Relaxed structures from a DFT study of a C vacancy near the interface of SiO2 on 4H-SiC(11-20)

They can include metastable forms and reference structures, such as a clean host or a free molecule. Learned potentials proposed many of the starting structures, and made any amorphous part.

A periodic cell (C79H4O57Si106, charge -1, net moment 1 μB), relaxed in HSE06:
246
Lattice="10.6618 0 0 0 10.0772 0 0.455 0.5969 26.1351" pbc="T T T"
Si 7.717 0.096 0.021
C 8.046 2.053 0.311
C 2.793 2.053 0.601
Si 2.769 0.13 0.681
Si 6.295 2.662 0.726
C 4.498 7.042 0.706
Si 6.28 7.679 0.747
Si 0.987 2.607 0.766
C 0.885 4.515 0.801
C 6.307 4.553 0.837
Si 4.55 5.165 0.766
Si 9.868 5.352 0.832
C 9.961 7.252 0.807
C 0.998 9.511 0.793
Si 1.098 7.663 0.892
C 6.407 9.448 0.942
Si 8.956 2.623 2.041
Si 5.47 0.086 2.246
C 0.059 1.977 2.248
Si 3.68 2.624 2.203
C 3.647 9.578 2.249
Si 0.145 0.118 2.306
C 5.449 1.993 2.261
C 3.649 4.51 2.268
C 8.988 4.533 2.275
Si 1.877 5.131 2.304
Si 7.22 5.164 2.34
C 7.242 7.046 2.288
Si 3.675 7.682 2.284
Si 9.002 7.674 2.336
C 1.925 7.007 2.379
O 9.135 9.48 2.549
C 8.111 1.988 3.675
Si 2.779 0.121 3.781
C 2.76 2.012 3.752
Si 0.976 2.625 3.794
Si 6.321 2.619 3.784
C 0.984 4.506 3.829
C 6.32 4.51 3.84
Si 9.874 5.134 3.82
Si 4.547 5.151 3.805
C 4.569 7.048 3.808
C 9.886 7.033 3.835
Si 6.339 7.683 3.813
C 1.004 9.558 3.818
C 6.32 9.557 3.846
Si 8.061 0.12 3.859
Si 0.997 7.665 3.86
C 0.098 2 5.331
C 5.433 2.01 5.331
Si 3.655 2.635 5.303
Si 8.985 2.626 5.277
C 3.658 4.523 5.338
C 8.984 4.512 5.342
Si 1.884 5.153 5.35
Si 3.67 7.679 5.334
C 3.661 9.568 5.335
C 8.99 9.567 5.349
Si 7.212 5.154 5.354
C 1.896 7.045 5.371
C 7.225 7.048 5.353
Si 9 7.676 5.356
Si 0.105 10.179 5.35
Si 5.446 10.194 5.355
C 2.764 2.018 6.847
C 8.095 2.018 6.836
Si 0.987 2.639 6.867
Si 6.319 2.642 6.86
C 0.994 4.527 6.883
C 6.324 4.529 6.887
Si 4.551 5.163 6.866
Si 9.882 5.157 6.868
C 4.557 7.055 6.866
C 9.886 7.05 6.885
Si 0.995 7.684 6.879
Si 6.329 7.683 6.874
C 0.995 9.571 6.887
C 6.323 9.568 6.894
Si 2.768 10.201 6.863
Si 8.091 10.205 6.863
C 5.429 2.023 8.406
C 10.757 2.026 8.414
Si 3.651 2.646 8.381
Si 8.983 2.649 8.38
C 3.662 4.535 8.404
C 8.994 4.535 8.402
Si 1.889 5.168 8.409
Si 7.22 5.169 8.406
C 1.894 7.063 8.413
C 7.227 7.061 8.406
Si 3.669 7.688 8.389
Si 8.998 7.689 8.405
C 3.656 9.575 8.403
C 8.988 9.577 8.406
Si 5.432 10.203 8.409
Si 10.763 10.209 8.409
C 2.757 2.025 9.914
C 8.09 2.031 9.925
Si 6.315 2.655 9.94
C 6.334 4.543 9.946
Si 4.56 5.172 9.931
Si 9.892 5.176 9.922
C 4.568 7.064 9.914
C 9.901 7.069 9.934
Si 1.008 7.698 9.938
Si 6.341 7.696 9.925
C 6.321 9.585 9.945
Si 2.762 10.21 9.925
Si 8.096 10.213 9.93
Si 0.985 2.656 9.953
C 1.003 4.543 9.952
C 0.986 9.589 9.951
Si 3.639 2.654 11.437
Si 3.682 7.688 11.433
C 5.414 2.042 11.488
C 10.744 2.054 11.52
Si 8.975 2.665 11.454
C 3.672 4.536 11.468
C 9.01 4.553 11.456
Si 1.907 5.184 11.478
Si 7.235 5.183 11.465
C 1.91 7.077 11.466
C 7.262 7.078 11.453
Si 9.031 7.711 11.461
C 3.654 9.578 11.465
C 8.984 9.597 11.466
Si 5.417 10.227 11.463
Si 10.756 10.231 11.482
C 2.706 2.017 12.92
C 4.635 7.016 12.903
C 8.054 2.028 12.985
Si 6.302 2.671 13.033
C 6.357 4.554 13.021
Si 4.577 5.141 13.003
Si 9.932 5.215 12.959
C 9.939 7.096 13.002
Si 1.057 7.727 13.007
Si 6.367 7.723 12.954
C 0.977 9.603 13.019
C 6.284 9.613 12.993
Si 2.743 10.214 12.988
Si 8.062 10.209 12.986
Si 0.988 2.704 13.068
C 1.06 4.602 13.052
Si 3.542 2.587 14.436
Si 8.946 2.723 14.419
Si 3.852 7.673 14.395
C 9.018 4.603 14.463
Si 7.269 5.295 14.487
C 2.067 7.196 14.523
C 7.246 7.155 14.504
Si 9.005 7.691 14.517
C 3.699 9.516 14.476
C 8.967 9.545 14.47
Si 10.675 10.202 14.516
C 5.329 2.038 14.564
C 10.686 2.024 14.602
C 3.704 4.489 14.59
Si 1.974 5.317 14.592
Si 5.422 10.22 14.566
H 8.472 9.916 15.374
H 2.849 2.084 15.638
O 4.756 7.279 15.738
O 0.941 5.05 15.819
O 6.422 5.001 15.85
O 9.688 6.918 15.841
O 3.036 9.486 15.778
O 6.182 9.485 15.823
O 8.389 2.354 15.93
O 5.449 2.688 15.86
Si 9.998 5.312 15.893
Si 1.779 8.401 15.938
O 0.541 9.442 15.865
O 10.929 2.429 15.997
Si 4.978 4.279 15.979
Si 6.29 7.845 15.97
Si 9.6 2.828 16.92
O 9.559 4.445 17.197
O 1.734 7.592 17.32
O 4.385 4.634 17.424
O 6.957 7.583 17.431
O 9.5 2.12 18.325
Si 1.828 7.844 18.905
Si 7.202 8.22 18.916
Si 4.627 4.314 18.98
O 8.68 8.9 19.022
O 3.407 8.095 19.172
O 0.733 8.991 19.237
O 5.918 9.187 19.169
O 4.097 2.834 19.255
O 6.201 4.372 19.331
O 3.705 10.481 19.662
O 1.485 6.547 19.811
Si 9.312 2.174 19.921
O 3.802 5.338 19.892
Si 4.46 9.1 19.867
Si 9.973 9.263 19.967
O 7.157 7.144 20.101
Si 3.329 1.828 20.224
O 1.749 2.114 20.202
O 7.786 2.524 20.327
O 9.834 0.734 20.373
O 10.204 3.299 20.648
Si 6.914 3.839 20.69
Si 2.526 5.764 20.779
Si 1.008 3.075 21.271
O 7.786 5.023 21.344
O 1.764 4.491 21.387
O 10.047 8.438 21.36
O 4.618 8.719 21.427
Si 7.204 6.51 21.585
O 5.737 3.536 21.742
O 3.718 1.939 21.781
O 3.072 6.669 22.002
O 5.71 6.477 22.203
O 8.255 9.963 22.331
Si 4.435 7.447 22.413
Si 5.016 2.389 22.602
O 8.123 7.317 22.628
O 6.041 1.161 22.661
Si 9.089 8.611 22.659
O 0.98 2.407 22.752
Si 7.534 1.01 23.228
O 8.283 2.44 23.394
O 4.374 7.935 23.94
O 4.571 2.882 24.054
Si 0.892 3.243 24.139
O 10.148 4.023 24.051
O 9.859 8.693 24.07
O 2.296 4.043 24.325
O 7.582 4.724 24.378
Si 8.689 3.5 24.585
O 7.502 10.513 24.684
Si 3.665 3.64 25.154
Si 3.931 8.347 25.433
O 7.394 7.454 25.547
O 3.867 9.986 25.536
O 0.754 2.51 25.576
O 4.317 5.07 25.57
Si 7.715 5.85 25.566
Si 9.981 9.213 25.627
H 5.916 2.859 25.727
O 9.322 5.678 25.733
O 2.411 7.782 25.704
O 0.76 10.05 25.653
H 1.874 5.499 26.064

A periodic cell (C79H4O57Si106, charge -1, net moment 1 μB), relaxed in HSE06:
246
Lattice="10.6618 0 0 0 10.0772 0 0.455 0.5969 26.1351" pbc="T T T"
C 8.008 2.149 0.329
C 2.838 2.064 0.588
Si 2.847 0.142 0.669
Si 1.024 2.627 0.749
C 4.535 7.068 0.716
Si 6.282 2.761 0.756
C 0.902 4.541 0.792
C 6.313 4.614 0.849
Si 4.559 5.193 0.764
Si 6.333 7.68 0.787
C 1.119 9.509 0.759
Si 9.882 5.393 0.867
C 9.993 7.311 0.85
Si 1.159 7.674 0.94
C 6.531 9.437 1.081
Si 8.977 2.62 2.039
Si 0.149 0.132 2.23
C 0.108 2.016 2.226
Si 3.698 2.627 2.203
Si 5.49 0.091 2.3
C 5.461 2.001 2.268
C 3.666 4.512 2.265
C 9.001 4.534 2.283
Si 1.895 5.13 2.306
C 7.237 7.019 2.315
Si 3.703 7.684 2.297
C 3.679 9.584 2.258
Si 7.239 5.168 2.358
C 1.964 6.997 2.409
Si 8.938 7.861 2.407
C 8.14 1.909 3.635
Si 8.121 10.003 3.693
Si 2.791 0.115 3.782
C 2.775 2.008 3.751
Si 0.991 2.625 3.781
Si 6.355 2.579 3.782
C 0.998 4.506 3.83
C 6.34 4.478 3.847
Si 4.566 5.132 3.806
Si 9.884 5.14 3.814
C 4.582 7.028 3.822
C 9.901 7.044 3.837
Si 6.342 7.668 3.83
C 1.019 9.552 3.795
Si 1.011 7.663 3.855
C 6.301 9.539 3.888
Si 8.998 2.58 5.244
C 0.116 1.988 5.321
C 5.448 1.993 5.337
Si 3.67 2.622 5.301
C 3.668 4.51 5.34
C 8.996 4.484 5.333
Si 1.894 5.143 5.348
Si 3.677 7.666 5.338
C 9.007 9.54 5.327
C 3.664 9.555 5.341
Si 0.112 10.174 5.319
Si 7.227 5.133 5.355
C 1.903 7.038 5.378
C 7.238 7.027 5.362
Si 9.01 7.656 5.357
Si 5.444 10.178 5.372
C 2.774 2.002 6.847
C 8.107 1.997 6.824
Si 8.107 10.181 6.844
Si 0.997 2.623 6.858
Si 6.331 2.624 6.861
C 1.004 4.51 6.882
C 6.334 4.512 6.89
Si 4.562 5.146 6.866
Si 9.889 5.13 6.862
C 4.568 7.04 6.872
C 9.898 7.027 6.889
Si 1.006 7.664 6.887
Si 6.342 7.665 6.876
C 0.998 9.554 6.873
C 6.335 9.551 6.903
Si 2.772 10.184 6.859
C 5.438 2.008 8.409
C 10.766 2.008 8.409
Si 3.66 2.63 8.38
Si 8.991 2.628 8.371
C 3.67 4.519 8.404
C 9 4.515 8.4
Si 1.896 5.151 8.408
Si 7.228 5.151 8.407
C 1.903 7.046 8.419
C 7.234 7.043 8.412
Si 3.676 7.671 8.391
Si 9.006 7.669 8.402
C 3.664 9.559 8.402
C 8.994 9.56 8.396
Si 5.441 10.19 8.41
Si 10.767 10.191 8.398
C 2.763 2.009 9.912
C 8.097 2.014 9.921
Si 0.99 2.639 9.949
Si 6.322 2.638 9.941
C 6.34 4.526 9.948
Si 4.565 5.155 9.93
Si 9.897 5.157 9.921
C 4.574 7.048 9.917
C 9.906 7.052 9.937
Si 1.013 7.68 9.939
Si 6.348 7.678 9.93
C 0.991 9.573 9.944
C 6.326 9.567 9.948
Si 2.768 10.194 9.926
Si 8.101 10.196 9.922
C 1.009 4.527 9.951
Si 3.643 2.638 11.435
Si 3.686 7.672 11.435
C 5.419 2.025 11.489
C 10.748 2.038 11.517
Si 8.979 2.648 11.453
C 3.675 4.521 11.466
C 9.014 4.536 11.457
Si 1.91 5.167 11.477
Si 7.238 5.166 11.467
C 1.912 7.061 11.47
C 7.264 7.062 11.458
Si 9.033 7.693 11.463
C 3.657 9.562 11.465
C 8.987 9.58 11.461
Si 5.421 10.211 11.464
Si 10.76 10.216 11.476
C 2.708 2 12.917
C 4.635 7.001 12.906
C 8.058 2.012 12.987
Si 6.305 2.655 13.036
C 6.358 4.538 13.023
Si 4.578 5.125 13
Si 9.931 5.197 12.962
C 9.939 7.079 13.005
Si 1.057 7.71 13.012
Si 6.367 7.707 12.958
C 0.978 9.586 13.013
C 6.285 9.598 12.995
Si 2.744 10.198 12.988
Si 8.063 10.193 12.984
Si 0.991 2.689 13.064
C 1.06 4.587 13.051
Si 3.543 2.571 14.432
Si 8.949 2.706 14.424
Si 3.847 7.657 14.397
C 9.016 4.586 14.468
Si 7.266 5.278 14.492
C 7.244 7.139 14.509
C 2.063 7.181 14.532
Si 9.005 7.674 14.521
C 3.697 9.5 14.479
C 8.967 9.528 14.466
Si 10.674 10.19 14.508
C 5.329 2.023 14.566
C 10.69 2.01 14.596
C 3.701 4.473 14.579
Si 1.973 5.301 14.592
Si 5.422 10.205 14.569
H 8.475 9.903 15.369
H 2.849 2.069 15.634
O 4.749 7.261 15.738
O 0.941 5.034 15.819
O 9.685 6.901 15.844
O 3.037 9.468 15.782
O 6.18 9.466 15.825
O 8.405 2.33 15.94
O 5.442 2.677 15.862
O 6.415 4.986 15.852
Si 9.998 5.295 15.897
Si 1.772 8.393 15.947
O 0.54 9.439 15.857
O 0.282 2.411 15.989
Si 4.966 4.269 15.972
Si 6.281 7.825 15.973
Si 9.623 2.804 16.925
O 9.567 4.421 17.2
O 1.684 7.613 17.344
O 4.331 4.64 17.393
O 6.928 7.556 17.439
O 9.558 2.094 18.334
Si 1.75 7.899 18.928
Si 7.161 8.237 18.905
Si 4.565 4.372 18.96
O 8.621 8.957 18.965
O 5.857 9.177 19.142
O 3.325 8.151 19.2
O 0.654 9.056 19.242
O 4.059 2.892 19.271
O 6.141 4.479 19.291
O 3.7 0.454 19.645
O 3.717 5.405 19.837
O 1.403 6.614 19.85
Si 9.265 2.206 19.916
Si 4.413 9.132 19.869
Si 9.879 9.305 19.956
O 7.173 7.213 20.133
Si 3.308 1.864 20.231
O 1.723 2.128 20.218
O 7.734 2.611 20.217
O 9.669 0.749 20.443
Si 6.867 3.91 20.628
O 10.169 3.309 20.659
Si 2.47 5.81 20.775
Si 0.976 3.099 21.277
O 7.768 5.053 21.309
O 9.923 8.449 21.322
O 1.725 4.521 21.373
O 4.583 8.751 21.428
Si 7.194 6.533 21.596
O 5.682 3.625 21.679
O 3.721 1.952 21.783
O 3.05 6.691 22
O 5.689 6.505 22.181
O 6.154 1.258 22.44
Si 4.413 7.469 22.408
Si 5.049 2.427 22.544
O 8.114 7.28 22.68
Si 9.136 8.527 22.733
O 0.965 2.433 22.754
O 8.309 9.909 22.772
Si 7.487 1.09 23.333
O 8.392 2.44 23.427
O 4.375 7.939 23.94
O 4.641 2.89 24.023
O 10.145 8.379 23.987
O 10.194 4.073 24.108
Si 0.917 3.25 24.153
O 2.343 4.018 24.32
O 7.616 4.764 24.382
Si 8.723 3.541 24.606
O 6.931 0.933 24.806
Si 3.728 3.64 25.137
Si 3.967 8.352 25.444
Si 10.28 9.035 25.472
O 3.957 9.992 25.535
O 0.785 2.492 25.578
O 4.344 5.09 25.56
Si 7.736 5.892 25.573
O 7.417 7.498 25.55
O 0.992 9.951 25.57
O 9.182 10.171 25.577
H 5.882 2.971 25.772
O 9.339 5.742 25.759
O 2.465 7.756 25.751
Si 7.914 0.928 26.12
H 1.887 5.543 26.061

A periodic cell (C159H8O114Si212, charge +2), relaxed in HSE06:
493
Lattice="10.6618 10.0772 0 -10.6618 10.0772 0 0.455 0.5969 26.1351" pbc="T T T"
Si 8.044 10.293 0.194
C 8.116 12.19 0.436
C -2.563 12.194 0.541
C -4.258 9.527 0.612
Si -7.898 10.245 0.642
Si 2.819 10.238 0.623
C -7.855 12.156 0.594
C 2.818 12.169 0.579
Si 4.572 5.175 0.745
C -6.138 7.089 0.654
C 4.551 7.061 0.677
C -0.609 7.22 0.736
Si -4.337 7.633 0.667
Si 6.333 7.563 0.678
C 6.488 9.44 0.707
C 1.096 9.515 0.741
Si -2.55 10.287 0.723
Si 6.321 12.806 0.727
Si 4.555 15.28 0.727
Si 1.01 2.635 0.76
C 0.924 4.526 0.794
C -4.336 4.595 0.802
Si -0.747 5.354 0.788
C -9.666 9.541 0.791
Si 1.007 12.723 0.768
Si -4.331 12.807 0.789
C 0.918 14.636 0.789
C -4.316 14.687 0.844
Si -0.76 15.445 0.813
C -0.674 17.362 0.808
Si 1.179 7.672 0.892
Si 1.135 17.768 0.897
Si -1.655 2.707 2.106
Si -1.645 12.799 2.148
C -3.398 7.101 2.213
Si -1.618 7.769 2.23
C -7.01 9.619 2.197
C 3.699 9.617 2.196
C -1.644 9.656 2.229
Si -5.222 10.226 2.161
Si 0.132 10.247 2.22
Si 5.465 10.236 2.179
C 5.475 12.11 2.227
Si -6.973 12.741 2.196
Si 3.692 12.748 2.178
C 3.68 14.632 2.244
C 0.088 2.019 2.259
C 3.68 4.545 2.254
C -1.646 4.595 2.258
Si -3.42 5.218 2.301
Si 1.908 5.159 2.296
C 7.278 7.13 2.253
Si -6.955 7.715 2.252
Si 3.719 7.708 2.262
Si -10.49 10.245 2.307
C -5.21 12.115 2.265
C 0.118 12.135 2.262
C -1.636 14.702 2.289
Si 1.905 15.243 2.296
Si -3.41 15.292 2.34
Si -1.608 17.771 2.331
C 1.986 7.029 2.373
C 1.961 17.121 2.368
O 9.135 9.552 2.48
C -4.31 9.612 3.718
C 6.39 9.6 3.714
C -7.88 12.131 3.743
C 2.801 12.133 3.731
C 8.143 12.119 3.685
C -2.532 12.162 3.723
Si 1.006 2.675 3.807
C -4.31 4.557 3.803
C 1.009 4.551 3.815
Si -0.759 5.201 3.801
Si 4.573 5.191 3.796
C -6.055 7.094 3.77
C -0.75 7.103 3.773
C 4.611 7.093 3.782
Si -4.285 7.727 3.763
Si 1.033 7.714 3.824
Si 6.369 7.714 3.8
C -9.634 9.598 3.801
C 1.034 9.605 3.756
Si -7.85 10.243 3.766
Si 2.807 10.241 3.75
Si -2.535 10.267 3.76
Si 8.12 10.261 3.841
Si 6.35 12.748 3.769
Si -4.315 12.752 3.792
Si 1.015 12.75 3.796
C -4.315 14.648 3.828
C 1.021 14.636 3.825
Si -0.746 15.266 3.835
Si 4.576 15.271 3.785
C -0.738 17.177 3.835
Si 1.049 17.78 3.85
Si 0.141 0.166 5.348
C 0.127 2.05 5.33
Si -1.639 2.685 5.293
C -1.648 4.566 5.32
C 3.683 4.567 5.322
Si -3.422 5.201 5.333
Si 1.91 5.196 5.344
C -3.41 7.096 5.301
C 1.92 7.092 5.343
C 7.255 7.095 5.325
Si -6.955 7.716 5.315
Si -1.639 7.726 5.312
Si 3.696 7.716 5.318
C -6.972 9.606 5.296
C -1.647 9.618 5.293
C 3.699 9.606 5.285
C 9.021 9.611 5.318
Si -5.194 10.238 5.288
Si 0.136 10.239 5.306
Si 5.468 10.242 5.3
C -5.203 12.132 5.317
C 0.131 12.13 5.322
C 5.47 12.129 5.301
Si -6.98 12.756 5.301
Si -1.645 12.758 5.3
Si 3.686 12.755 5.291
C -1.644 14.647 5.343
C 3.692 14.644 5.316
Si -3.42 15.272 5.355
Si 1.919 15.27 5.351
C 1.93 17.167 5.358
Si -1.64 17.791 5.363
C -6.072 7.094 6.84
C -0.748 7.098 6.844
C 4.585 7.094 6.843
Si -4.299 7.721 6.843
C -4.308 9.609 6.826
C 1.024 9.609 6.841
C 6.354 9.609 6.832
Si -7.858 10.24 6.847
Si -2.532 10.242 6.84
Si 2.801 10.239 6.838
C -7.868 12.133 6.834
C -2.536 12.136 6.835
C 2.799 12.133 6.825
C 8.126 12.136 6.827
Si 1.02 2.684 6.874
C -4.307 4.57 6.859
C 1.021 4.569 6.869
Si -0.753 5.202 6.86
Si 4.577 5.199 6.863
Si 1.028 7.72 6.87
Si 6.356 7.718 6.861
C -9.637 9.607 6.863
Si 8.123 10.247 6.865
Si -4.313 12.755 6.861
Si 1.02 12.755 6.865
Si 6.349 12.761 6.853
C -4.31 14.646 6.873
C 1.026 14.644 6.873
Si -0.747 15.275 6.877
Si 4.582 15.277 6.858
C -0.741 17.174 6.872
Si 1.035 17.795 6.885
C 0.126 2.06 8.404
Si -1.647 2.687 8.386
C -1.64 4.573 8.385
C 3.689 4.569 8.391
Si -3.414 5.205 8.395
Si 1.915 5.203 8.408
C -3.408 7.098 8.373
C 1.92 7.098 8.395
C 7.253 7.098 8.384
Si -6.962 7.719 8.379
Si -1.635 7.724 8.385
Si 3.694 7.719 8.381
C -6.974 9.607 8.376
C -1.645 9.612 8.373
C 3.686 9.608 8.371
C 9.017 9.613 8.383
Si -5.198 10.24 8.378
Si 0.131 10.243 8.388
Si 5.458 10.242 8.382
C -5.203 12.134 8.391
C 0.128 12.136 8.4
C 5.46 12.135 8.384
Si -6.979 12.757 8.38
Si -1.648 12.759 8.387
Si 3.682 12.758 8.374
C -1.64 14.648 8.395
C 3.693 14.646 8.386
Si -3.415 15.278 8.405
Si 1.919 15.277 8.41
C 1.925 17.173 8.402
Si -1.636 17.799 8.404
Si 0.131 20.323 8.404
C -4.3 4.572 9.927
C 1.03 4.573 9.94
Si -0.744 5.206 9.921
Si 4.585 5.2 9.93
C -6.066 7.093 9.895
C -0.737 7.1 9.913
C 4.593 7.093 9.898
Si -4.292 7.724 9.912
Si 1.033 7.726 9.932
Si 6.365 7.723 9.92
C -9.646 9.617 9.932
C -4.313 9.613 9.911
C 1.014 9.617 9.924
C 6.347 9.614 9.913
Si -7.869 10.239 9.919
Si -2.537 10.243 9.915
Si 2.791 10.239 9.916
Si 8.122 10.245 9.923
C -7.875 12.131 9.9
C -2.542 12.137 9.919
C 2.788 12.131 9.895
C 8.119 12.139 9.915
Si -4.317 12.759 9.939
Si 1.014 12.761 9.95
Si 6.344 12.762 9.935
C -4.302 14.649 9.934
C 1.03 14.649 9.94
Si -0.743 15.281 9.927
Si 4.587 15.277 9.925
C -0.735 17.176 9.924
Si 1.035 17.802 9.937
Si 1.014 2.687 9.954
C -1.627 4.577 11.447
C -3.378 7.102 11.435
C 7.282 7.102 11.44
Si -6.954 7.711 11.426
Si 3.705 7.711 11.43
C -6.982 9.601 11.449
C -1.653 9.619 11.445
C 3.679 9.601 11.448
C 9.008 9.62 11.449
Si -6.993 12.755 11.434
Si 3.668 12.755 11.429
C 0.111 2.079 11.508
Si -1.659 2.69 11.459
C 3.697 4.56 11.459
Si -3.403 5.206 11.46
Si 1.931 5.208 11.478
C 1.932 7.102 11.456
Si -1.609 7.733 11.454
Si -5.218 10.249 11.45
Si 0.121 10.256 11.47
Si 5.441 10.25 11.452
C -5.217 12.141 11.475
C 5.445 12.142 11.471
C 0.111 12.155 11.505
Si -1.659 12.765 11.46
C 3.698 14.637 11.453
C -1.628 14.653 11.452
Si -3.404 15.282 11.467
Si 1.932 15.284 11.476
C 1.934 17.178 11.457
Si -1.61 17.81 11.462
Si 0.121 20.334 11.475
C -6.008 7.035 12.89
C 4.652 7.035 12.896
Si -4.276 7.74 12.947
C -7.928 12.111 12.908
C 2.734 12.11 12.902
C -4.282 4.57 13.009
C 1.082 4.622 13.045
Si -0.71 5.231 12.963
Si 4.599 5.158 13.005
C -0.704 7.113 12.993
Si 1.076 7.744 13.009
Si 6.385 7.74 12.952
C -4.356 9.629 12.978
C 1 9.619 13
C 6.305 9.63 12.98
Si -7.895 10.232 12.985
Si -2.577 10.226 12.979
Si 2.766 10.232 12.983
Si 8.083 10.227 12.982
C -2.578 12.123 12.986
C 8.083 12.124 12.984
Si -4.331 12.763 13.033
Si 6.33 12.765 13.03
C -4.283 14.647 13.015
C 1.082 14.698 13.042
Si 4.6 15.236 12.996
Si -0.71 15.307 12.966
C -0.704 17.19 12.996
Si 1.076 17.821 13.008
C 1 19.697 13.003
Si 1.017 2.724 13.061
Si 1.017 12.8 13.057
Si -1.686 2.733 14.431
Si -6.8 7.684 14.387
Si 3.864 7.686 14.396
Si -7.092 12.673 14.431
Si 3.568 12.674 14.424
Si -1.684 12.81 14.434
C -1.625 4.613 14.467
Si -3.375 5.305 14.487
C -3.399 7.164 14.493
C 2.08 7.211 14.53
C 7.265 7.164 14.496
Si -1.639 7.703 14.517
C -6.946 9.526 14.477
C 3.717 9.528 14.478
C -1.673 9.558 14.456
C 8.988 9.559 14.458
Si 0.034 10.22 14.501
Si 10.696 10.22 14.503
C -1.624 14.69 14.469
Si -3.374 15.381 14.492
C 2.079 17.287 14.523
Si -1.637 17.78 14.52
C 0.059 2.04 14.586
C 3.725 4.499 14.587
Si 1.994 5.33 14.595
Si -5.217 10.225 14.568
Si 5.445 10.227 14.57
C -5.305 12.122 14.558
C 0.061 12.118 14.584
C 5.356 12.124 14.557
C 3.724 14.577 14.572
Si 1.994 15.407 14.588
H -2.167 9.935 15.359
H 8.495 9.936 15.361
H -7.787 12.161 15.628
H 2.872 12.165 15.621
O -5.902 7.271 15.721
O 4.767 7.277 15.731
O -4.231 5.013 15.845
O 0.96 5.063 15.818
O -0.961 6.925 15.839
O -7.604 9.483 15.782
O -4.461 9.472 15.818
O 0.561 9.469 15.85
O 3.059 9.488 15.784
O 6.204 9.476 15.821
O 0.964 15.14 15.814
O -0.959 17.003 15.84
Si -0.645 5.318 15.902
O -5.185 12.771 15.853
O 5.47 12.777 15.851
O -4.228 15.09 15.852
Si -0.642 15.395 15.902
Si 1.786 18.492 15.948
O 0.561 19.545 15.851
O 0.33 2.438 15.974
Si -4.37 7.829 15.963
Si 6.301 7.833 15.967
Si 1.787 8.419 15.953
O -2.205 12.421 15.955
O 8.451 12.421 15.951
O 0.335 12.517 15.97
Si -5.668 14.358 15.984
Si 4.987 14.365 15.968
Si -0.981 2.815 16.925
Si -0.973 12.893 16.927
O -1.061 4.43 17.205
O -1.055 14.51 17.205
O 1.661 17.705 17.341
O 4.378 4.601 17.429
O -3.742 7.512 17.429
O 6.955 7.52 17.427
O 1.675 7.645 17.355
O 4.35 14.7 17.401
O -0.992 2.08 18.33
O -0.972 12.164 18.332
Si -3.521 8.15 18.912
Si 7.174 8.136 18.919
Si 1.735 17.876 18.938
Si 1.715 7.838 18.952
O -2.074 8.886 18.98
O 8.619 8.879 19.021
Si -6.106 14.37 18.993
Si 4.537 14.372 18.957
O -7.353 8.042 19.216
O -4.821 9.089 19.154
O 5.862 9.056 19.162
O 3.289 8.077 19.257
O 0.609 8.96 19.341
O -6.575 12.875 19.295
O 3.933 12.929 19.263
O 6.104 14.371 19.326
O -4.56 14.49 19.422
O 0.639 18.996 19.365
O -6.998 10.435 19.648
O 3.754 10.472 19.627
O 1.374 6.525 19.844
O 1.403 16.551 19.818
Si -1.339 2.131 19.897
O 3.679 5.301 19.873
Si -6.271 9.04 19.859
Si 4.413 9.048 19.866
Si -1.356 12.225 19.893
O 3.768 15.427 19.882
Si -0.847 9.243 19.994
Si -0.802 19.305 20.019
O -3.502 7.106 20.14
O 7.212 7.096 20.149
O -2.9 12.597 20.122
O 1.745 2.09 20.233
Si 3.271 11.846 20.221
Si -7.339 11.852 20.247
O 7.772 12.538 20.169
O 1.678 12.049 20.253
O -1.017 10.77 20.456
O 9.706 10.763 20.462
Si 6.875 13.792 20.617
O -0.494 3.229 20.719
O -0.499 13.306 20.729
Si -3.78 13.82 20.67
Si 2.438 5.747 20.79
Si 2.474 15.789 20.77
Si 0.992 3.038 21.294
O -2.945 4.892 21.306
Si 0.983 13.069 21.296
O 1.696 4.478 21.442
O -0.932 8.446 21.39
O -6.083 8.66 21.418
O 4.607 8.692 21.433
O 1.771 14.473 21.37
O -2.911 14.978 21.376
O -0.867 18.543 21.451
Si -3.5 6.379 21.578
Si -3.483 16.463 21.593
O 5.818 13.34 21.738
O -6.93 11.897 21.807
O 3.683 11.921 21.786
O -4.813 13.331 21.791
O 3.029 6.648 22.008
O 3.014 16.687 22.012
O -5.004 6.389 22.191
O 5.664 6.395 22.168
Si -6.27 7.381 22.382
Si 4.413 7.398 22.381
Si 4.934 12.385 22.648
O -2.544 7.016 22.715
Si -5.645 12.293 22.674
O -2.567 17.163 22.739
O 1.02 2.346 22.775
Si -1.669 8.368 22.811
O 1.002 12.416 22.791
Si -1.698 18.51 22.815
O 7.952 9.686 23.009
O -4.767 10.996 22.999
O 5.818 11.097 23.068
O -2.672 9.579 23.158
Si 7.231 10.893 23.734
O 8.194 12.182 23.823
O -6.308 7.903 23.913
O 4.425 7.906 23.918
Si -3.482 10.732 23.936
O -0.568 3.883 24.009
O -0.531 8.285 23.97
O -2.6 12.096 23.964
O 4.494 13.076 24.017
Si 0.894 3.199 24.133
O -6.11 12.965 24.061
O -0.645 13.857 24.079
O -0.738 18.591 24.119
Si 0.836 13.229 24.169
O 2.263 4.054 24.349
O -3.074 4.605 24.407
O 2.18 14.143 24.37
O -3.069 14.638 24.471
Si -1.963 3.417 24.681
Si -2.031 13.367 24.77
Si 3.66 3.663 25.132
Si 3.597 13.791 25.13
Si 3.979 8.347 25.389
Si -6.746 8.36 25.378
Si -0.356 8.984 25.404
O -4.201 10.466 25.398
O 6.995 10.663 25.408
Si -2.911 5.82 25.505
O -3.231 7.429 25.472
O 7.452 7.415 25.481
O -6.862 9.996 25.501
O 0.977 9.953 25.538
O 3.981 9.995 25.518
O -1.51 10.112 25.544
O 4.283 15.205 25.549
Si -2.886 15.864 25.528
O 0.745 2.514 25.603
O 4.339 5.082 25.558
O 0.757 12.536 25.638
Si -0.57 19.226 25.586
O 0.786 20.155 25.635
O -1.307 5.636 25.698
O 2.49 7.763 25.71
H 5.994 12.971 25.7
O -1.275 15.772 25.692
O 2.404 17.872 25.699
H -4.648 12.988 25.752
H 1.911 5.504 26.054
H 1.891 15.632 26.05
